Relaxed structures: R-3m Bi(0001) on P-3c1 Mg4Ta2O9(0001)

4 cells of Bi(0001) on 3 of Mg4Ta2O9(0001), with [2-1-10] along [1-100]; the film is strained by −1.7% and −1.7% in the plane and +2.6% along its normal. The learned potential PET-MAD placed the film on the substrate, for up to three pairs of terminations. DFT then relaxed up to 6 Å on each side of the interface, with the rest of the substrate held and the rest of the film rigid, and the same atoms of each slab alone.

The interface (Bi24Mg36O81Ta18), relaxed in r2SCAN+rVV10:
159
Lattice="0 8.8946 0 -7.7029 -4.4473 0 0 0 46.08" pbc="T T F"
Mg -5.136 2.961 6.88
Mg 0 2.961 6.88
Mg -2.568 7.409 6.88
O -5.867 -1.52 7.267
O -3.458 0.121 7.267
O -6.083 1.387 7.264
O -0.947 1.387 7.264
O -3.299 2.927 7.267
O -6.026 4.568 7.267
O -0.89 4.568 7.267
O -3.515 5.834 7.264
O -0.732 7.375 7.267
Ta -5.136 -0.004 8.097
Ta -2.568 4.443 8.097
Ta -0.001 8.89 8.097
Mg -2.568 1.479 8.629
Mg -5.136 5.926 8.629
Mg -0.001 5.926 8.629
O -6.956 -3.149 9.583
O -4.386 -1.299 9.585
O -6.635 -0.003 9.583
O -1.5 -0.003 9.583
O -4.389 1.298 9.583
O -6.954 3.148 9.585
O -1.819 3.148 9.585
O -4.067 4.444 9.583
O -1.821 5.745 9.583
Mg -2.569 -1.483 10.452
Mg -5.136 2.964 10.452
Mg -0.001 2.964 10.452
Ta -5.135 0 11.078
Ta 0 0 11.078
Ta -2.567 4.447 11.078
O -6.103 -1.423 11.897
O -3.419 -0.127 11.897
O -5.883 1.55 11.897
O -0.748 1.55 11.897
O -3.536 3.025 11.897
O -5.987 4.32 11.897
O -0.851 4.32 11.897
O -3.316 5.997 11.897
O -0.968 7.472 11.897
Mg -5.135 -2.965 12.851
Mg -2.568 1.482 12.851
Mg 0 5.93 12.851
Mg -2.568 -1.482 13.302
Mg -5.135 2.965 13.302
Mg 0 2.965 13.302
O -6.735 -3.025 14.255
O -4.387 -1.55 14.255
O -6.852 0.127 14.255
O -1.716 0.127 14.255
O -4.167 1.423 14.255
O -6.955 2.897 14.255
O -1.819 2.897 14.255
O -4.284 4.574 14.255
O -1.6 5.87 14.255
Ta -5.135 0 15.065
Ta 0 0 15.065
Ta -2.568 4.447 15.065
Mg -5.135 -2.965 15.733
Mg -2.568 1.482 15.733
Mg 0 5.93 15.733
O -5.878 -1.287 16.566
O -3.65 0 16.566
O -5.878 1.287 16.566
O -0.743 1.287 16.566
O -3.31 3.161 16.566
O -6.217 4.447 16.566
O -1.082 4.447 16.566
O -3.31 5.734 16.566
O -0.743 7.608 16.566
Mg -2.568 -1.482 17.399
Mg -5.135 2.965 17.399
Mg 0 2.965 17.399
Ta -5.135 0 18.067
Ta 0 0 18.067
Ta -2.568 4.447 18.067
O -6.955 -2.897 18.877
O -4.167 -1.423 18.877
O -6.852 -0.127 18.877
O -1.716 -0.127 18.877
O -4.387 1.55 18.877
O -6.735 3.025 18.877
O -1.6 3.025 18.877
O -4.284 4.32 18.877
O -1.819 5.997 18.877
Mg -5.135 -2.965 19.831
Mg -2.568 1.482 19.831
Mg 0 5.93 19.831
Mg -2.568 -1.482 20.282
Mg -5.135 2.965 20.282
Mg 0 2.965 20.282
O -5.883 -1.55 21.235
O -3.419 0.127 21.235
O -6.103 1.423 21.235
O -0.968 1.423 21.235
O -3.316 2.898 21.235
O -5.987 4.574 21.235
O -0.851 4.574 21.235
O -3.536 5.87 21.235
O -0.748 7.345 21.235
Ta -5.135 0.002 22.049
Ta -7.701 4.446 22.05
Ta -2.569 4.446 22.049
Mg -5.138 -2.96 22.689
Mg -2.562 1.483 22.688
Mg -0.002 5.926 22.688
O -4.38 1.297 23.542
O -6.958 3.146 23.544
O -4.067 4.454 23.544
O -6.959 -3.147 23.553
O -4.378 -1.298 23.556
O -6.633 -0.006 23.552
O -1.502 -0.004 23.558
O -1.815 3.154 23.553
O -1.821 5.752 23.557
Mg -2.566 -1.48 24.529
Mg -5.135 2.966 24.5
Mg -0.001 2.966 24.534
Ta -5.124 -0.001 25.029
Ta -2.573 4.46 25.032
Ta -0.003 8.889 25.032
O -5.862 1.522 25.834
O -3.521 3.06 25.844
O -6.02 4.319 25.84
O -6.073 -1.376 25.883
O -3.451 -0.112 25.894
O -0.723 1.501 25.888
O -0.907 4.325 25.886
O -3.31 5.965 25.896
O -0.938 7.494 25.893
Mg -5.154 -2.968 26.31
Mg -7.686 1.469 26.301
Mg -2.563 1.504 26.301
Bi -2.496 -1.375 28.795
Bi -2.444 3.14 29.038
Bi -6.425 -3.567 29.089
Bi -6.353 0.792 29.076
Bi -3.712 0.823 30.594
Bi -3.782 5.378 30.614
Bi -0.012 7.484 30.626
Bi -7.655 -1.369 30.772
Bi -5.104 -1.425 33.212
Bi -1.261 0.79 33.21
Bi -5.108 3.017 33.193
Bi -1.261 5.247 33.216
Bi -6.397 -3.66 34.849
Bi -2.546 -1.436 34.849
Bi -6.397 0.787 34.849
Bi -2.546 3.011 34.849
Bi -7.692 -1.427 37.435
Bi -3.84 0.796 37.435
Bi -7.692 3.02 37.435
Bi -3.84 5.244 37.435
Bi -5.122 -1.428 39.074
Bi -1.27 0.796 39.074
Bi -5.122 3.019 39.074
Bi -1.27 5.243 39.074

The strained slab of R-3m Bi(0001) alone (Bi24), relaxed in r2SCAN+rVV10:
24
Lattice="0 8.8946 0 -7.7029 -4.4473 0 0 0 24" pbc="T T F"
Bi -6.339 -3.567 6.951
Bi -2.487 -1.343 6.951
Bi -6.339 0.88 6.952
Bi -2.488 3.104 6.952
Bi -7.626 -1.348 8.602
Bi -3.774 0.875 8.602
Bi -7.625 3.1 8.602
Bi -3.774 5.323 8.602
Bi -5.074 -1.379 11.166
Bi -1.222 0.845 11.166
Bi -5.074 3.069 11.166
Bi -1.222 5.293 11.166
Bi -6.361 -3.609 12.807
Bi -2.509 -1.385 12.807
Bi -6.361 0.838 12.807
Bi -2.509 3.062 12.807
Bi -7.655 -1.376 15.393
Bi -3.804 0.847 15.393
Bi -7.655 3.071 15.393
Bi -3.804 5.295 15.393
Bi -5.085 -1.377 17.032
Bi -1.234 0.847 17.032
Bi -5.085 3.07 17.032
Bi -1.234 5.294 17.032
